Relaxed surfaces of TlPb8Li6Cl24 (C2)

Miller indices refer to the conventional cell with roughly a = 12.8 Å, b = 25.4 Å, c = 14.4 Å, beta = 112.0°. A slab's termination, or an adsorbate's site, needn't be the most stable one. Unless it was free, the lattice is the bulk crystal's, which may come from another functional.

A (100) slab (96 Cl, 24 Li, 32 Pb and 4 Tl atoms), relaxed in r2SCAN with the first 60 atoms held:
156
Lattice="14.6657 0 0 0 25.6382 0 0 0 24.5654" pbc="T T F"
Cl 9.604 14.975 10.466
Cl 10.013 10.684 10.58
Cl 6.409 12.797 10.589
Cl 9.631 19.281 10.592
Cl 9.706 23.371 10.648
Cl 6.247 21.478 10.689
Cl 9.77 1.953 10.832
Cl 6.207 4.365 10.762
Cl 9.784 6.545 10.771
Cl 2.447 10.319 10.809
Cl 6.265 17.117 10.829
Cl 2.38 6.482 10.851
Cl 13.352 8.711 10.934
Cl 13.035 12.594 10.92
Cl 2.494 23.869 10.935
Cl 13.42 0.003 11.007
Cl 2.198 2.093 10.968
Cl 13.298 4.302 10.997
Cl 6.246 8.587 11.012
Cl 13.464 17.101 10.962
Cl 2.544 19.052 10.997
Cl 13.259 21.412 11.02
Li 8.691 8.589 11.12
Cl 2.575 15.144 11.083
Li 8.669 17.107 11.13
Li 8.727 25.461 11.174
Cl 6.374 25.416 11.327
Li 1.231 17.122 11.408
Li 1.108 0.108 11.518
Li 1.177 8.449 11.457
Li 6.309 12.927 13.048
Li 6.24 21.269 13.108
Li 6.186 4.303 13.158
Cl 1.043 12.597 13.239
Li 13.414 4.288 13.435
Li 13.356 12.642 13.391
Li 13.392 21.408 13.445
Cl 4.842 2.325 13.483
Cl 8.824 8.592 13.546
Cl 8.619 4.282 13.604
Cl 4.873 6.233 13.568
Cl 4.923 11.05 13.631
Cl 8.663 12.822 13.558
Cl 5.219 14.912 13.597
Cl 8.784 17.121 13.568
Cl 1.171 21.406 13.553
Cl 8.731 21.53 13.632
Cl 9.047 25.413 13.645
Cl 1.152 4.298 13.736
Cl 12.312 14.772 13.733
Cl 5.037 19.301 13.715
Cl 1.21 17.184 13.803
Cl 12.299 19.364 13.795
Cl 4.97 23.138 13.757
Cl 1.17 8.659 13.877
Cl 12.377 10.552 13.917
Cl 12.452 6.462 13.973
Cl 12.07 23.503 13.985
Cl 1.008 25.616 13.977
Cl 12.479 2.156 14.099
Li 8.659 0.136 7.538
Cl 3.496 25.401 7.502
Cl 7.616 2.174 7.644
Li 8.644 8.454 7.648
Cl 7.316 15.032 7.574
Cl 7.303 19.021 7.646
Cl 11.022 0.015 7.698
Cl 3.584 8.581 7.712
Cl 7.402 10.416 7.726
Li 8.572 17.051 7.655
Cl 11.001 17.077 7.74
Cl 11.215 21.364 7.719
Cl 7.37 23.826 7.725
Cl 11.188 4.31 7.797
Cl 7.433 6.473 7.814
Cl 11.118 8.717 7.767
Cl 11.431 12.525 7.787
Cl 3.604 17.104 7.816
Li 1.227 25.492 7.839
Cl 0.081 1.921 7.877
Cl 3.635 4.39 7.927
Cl 0.073 6.597 7.903
Li 1.232 8.595 8.012
Li 1.244 17.15 7.954
Cl 0.141 23.395 8.002
Cl 14.538 10.65 8.129
Cl 0.198 19.256 8.104
Cl 3.598 21.481 8.087
Cl 3.425 12.796 8.249
Cl 0.235 15.027 8.222
Pb 8.651 12.843 8.859
Pb 8.575 21.424 8.926
Pb 8.646 4.196 9.238
Tl 4.907 1.906 9.342
Pb 12.253 2.01 9.347
Pb 12.257 6.453 9.348
Pb 4.906 10.482 9.315
Tl 12.276 10.53 9.329
Pb 4.894 15.089 9.348
Pb 12.308 15.084 9.346
Pb 12.259 23.593 9.305
Pb 4.856 23.811 9.292
Pb 1.272 4.18 9.383
Pb 4.88 6.48 9.359
Pb 4.937 19.161 9.353
Pb 12.232 19.199 9.353
Pb 1.336 21.427 9.782
Pb 1.283 12.841 10.166
Pb 6.134 0.022 14.399
Pb 6.081 8.608 14.784
Pb 2.523 2.27 15.217
Pb 9.775 2.265 15.219
Pb 2.48 6.342 15.213
Pb 9.851 6.38 15.212
Tl 2.51 14.725 15.223
Pb 9.83 14.829 15.218
Pb 6.145 16.999 15.182
Pb 2.537 19.299 15.207
Pb 9.825 19.272 15.218
Tl 9.806 23.35 15.236
Pb 9.824 10.774 15.26
Pb 2.561 10.992 15.273
Pb 13.436 17.015 15.328
Pb 2.511 23.301 15.25
Pb 13.508 8.605 15.639
Pb 13.432 0.024 15.706
Cl 7.182 2.208 16.343
Cl 3.992 25.616 16.317
Cl 7.545 23.469 16.437
Cl 7.219 6.437 16.462
Cl 3.819 8.662 16.478
Li 6.173 4.331 16.611
Cl 7.276 10.576 16.564
Cl 3.782 17.209 16.639
Li 6.185 21.414 16.554
Cl 3.813 4.285 16.75
Li 6.19 12.673 16.727
Cl 7.336 14.74 16.689
Cl 7.344 19.416 16.662
Cl 11.081 4.258 16.826
Cl 10.867 8.545 16.846
Cl 0.047 11.007 16.841
Cl 10.895 17.13 16.768
Cl 14.65 19.292 16.752
Cl 10.965 21.536 16.798
Cl 0.015 23.235 16.84
Cl 10.651 25.345 16.779
Li 13.51 4.232 16.91
Cl 0.114 6.202 16.919
Cl 11.061 12.834 16.868
Cl 14.466 14.993 16.922
Li 13.438 21.273 16.917
Cl 3.833 21.4 16.853
Cl 0.101 2.212 16.991
Li 13.424 12.955 17.028
Cl 3.921 12.582 17.064

A (20-1) slab (96 Cl, 24 Li, 32 Pb and 4 Tl atoms), relaxed in r2SCAN with the first 66 atoms held:
156
Lattice="18.667 0 0 1.0606 18.6369 0 0 0 29.328" pbc="T T F"
Cl 5.377 7.958 12.047
Cl 14.798 17.179 12.105
Cl 11.101 1.427 12.169
Cl 7.845 4.978 12.204
Cl 2.28 11.071 12.23
Cl 18.282 13.831 12.297
Cl 17.503 4.791 12.429
Pb 17.539 16.633 12.395
Cl 11.624 10.985 12.489
Cl 8.589 14.031 12.533
Cl 5.576 17.251 12.452
Cl 1.637 1.237 12.576
Cl 14.427 7.815 12.57
Pb 10.671 4.263 12.669
Pb 5.058 10.544 12.975
Cl 4.114 3.581 13.519
Cl 16.275 0.706 13.642
Cl 1.92 16.511 13.57
Cl 13.375 3.89 13.745
Cl 16.914 10.157 13.748
Cl 10.633 6.926 13.763
Cl 4.671 13.417 13.84
Cl 7.835 10.088 13.901
Cl 11.101 16.4 13.921
Cl 7.101 0.986 14.04
Cl 1.25 7.186 13.957
Cl 14.049 13.242 14.2
Li 14.405 1.873 14.644
Li 2.66 14.328 14.626
Pb 10.015 0.481 14.664
Li 2.587 2.201 14.669
Pb 6.78 3.905 14.664
Tl 4.24 6.594 14.664
Li 8.72 7.994 14.659
Li 15.275 8.611 14.702
Pb 1.034 9.987 14.664
Pb 16.98 12.867 14.664
Li 9.437 14.813 14.684
Pb 13.827 16.205 14.664
Cl 16.773 15.816 15.128
Cl 9.676 3.418 15.288
Cl 12.727 0.301 15.407
Cl 0.547 3.203 15.427
Cl 3.818 9.612 15.371
Cl 16.07 6.551 15.488
Cl 3.545 0.23 15.565
Cl 1.023 12.779 15.58
Cl 7.48 15.957 15.583
Cl 10.495 12.88 15.686
Cl 7.255 6.548 15.809
Cl 13.138 9.474 15.758
Pb 18.917 6.002 16.353
Pb 6.201 0.04 16.659
Cl 15.234 2.674 16.796
Cl 9.736 8.888 16.752
Cl 3.503 15.13 16.758
Cl 19.164 18.108 16.839
Cl 12.191 5.865 16.876
Cl 6.347 11.887 16.899
Pb 13.189 12.523 16.933
Cl 15.944 11.623 17.031
Cl 5.648 2.902 17.124
Cl 18.548 8.805 17.098
Cl 12.8 15.291 17.223
Cl 10.07 18.087 17.159
Cl 2.813 5.536 17.282
Cl 12.337 14.002 7.621
Li 11.965 11.854 8.447
Cl 6.852 15.557 8.948
Cl 9.695 12.345 9.036
Cl 12.721 9.709 9.095
Cl 0.438 2.726 9.193
Cl 16.34 5.901 9.238
Pb 10.534 14.948 9.347
Cl 3.746 18.453 9.438
Li 18.536 4.995 9.472
Li 7.219 17.793 9.486
Cl 5.561 1.545 10.254
Pb 15.688 9.054 10.266
Cl 12.056 5.509 10.471
Cl 9.001 8.576 10.506
Cl 3.081 14.85 10.53
Cl 19.126 17.893 10.488
Cl 14.874 2.245 10.554
Cl 1.906 5.527 10.56
Cl 6.185 11.735 10.596
Pb 3.026 2.814 10.67
Cl 18.234 8.661 10.896
Cl 9.044 17.625 10.857
Cl 15.37 11.602 10.971
Cl 12.269 14.351 11.223
Pb 14.81 5.031 11.417
Li 7.415 7.154 11.431
Pb 11.666 8.353 11.352
Pb 6.062 14.511 11.355
Pb 17.586 2.014 11.481
Li 1.706 13.165 11.496
Tl 3.116 17.288 11.486
Li 13.272 0.822 11.573
Pb 8.927 11.353 11.584
Li 18.988 6.672 11.864
Li 13.379 12.415 11.885
Li 6.416 0.21 11.954
Li 17.391 16.659 17.252
Li 10.562 4.019 17.389
Li 4.58 10.272 17.461
Pb 18.058 2.19 17.784
Pb 14.976 5.406 17.799
Tl 12.179 8.352 17.821
Pb 9.041 11.641 17.764
Pb 6.285 14.677 17.752
Pb 3.241 17.909 17.837
Li 16.688 9.682 18.225
Li 10.613 16.057 18.225
Li 3.707 3.649 18.294
Cl 15.541 17.572 18.318
Cl 17.979 14.562 18.439
Cl 11.411 2.028 18.502
Cl 5.12 8.121 18.55
Cl 8.622 4.726 18.666
Cl 2.566 10.953 18.673
Cl 2.037 1.938 18.807
Cl 17.617 4.921 18.768
Pb 7.945 7.584 18.762
Cl 14.598 8.179 18.828
Cl 8.943 14.307 18.774
Cl 11.828 10.829 18.901
Cl 5.902 17.322 18.853
Pb 2.255 13.913 19.055
Pb 14.277 1.498 19.448
Cl 10.937 7.42 19.878
Cl 7.624 1.346 20.004
Cl 7.747 10.289 19.974
Cl 4.839 13.489 20.127
Cl 2.081 16.513 20.16
Cl 16.961 0.998 20.291
Cl 4.701 4.426 20.316
Cl 13.778 4.379 20.265
Cl 1.686 7.54 20.349
Cl 17.498 10.552 20.255
Cl 11.254 16.825 20.335
Tl 14.135 16.069 20.433
Li 11.644 5.169 20.617
Li 5.721 11.326 20.624
Pb 10.29 0.942 20.737
Pb 17.125 13.528 20.744
Li 18.609 17.394 20.662
Pb 7.492 3.913 20.981
Pb 4.386 7.175 20.98
Pb 1.525 10.127 21.02
Cl 7.323 6.872 21.393
Cl 13.06 0.192 21.562
Cl 0.959 13.222 21.583
Cl 10.229 3.775 21.832
Cl 17.152 16.015 21.814
Cl 4.339 9.952 21.879
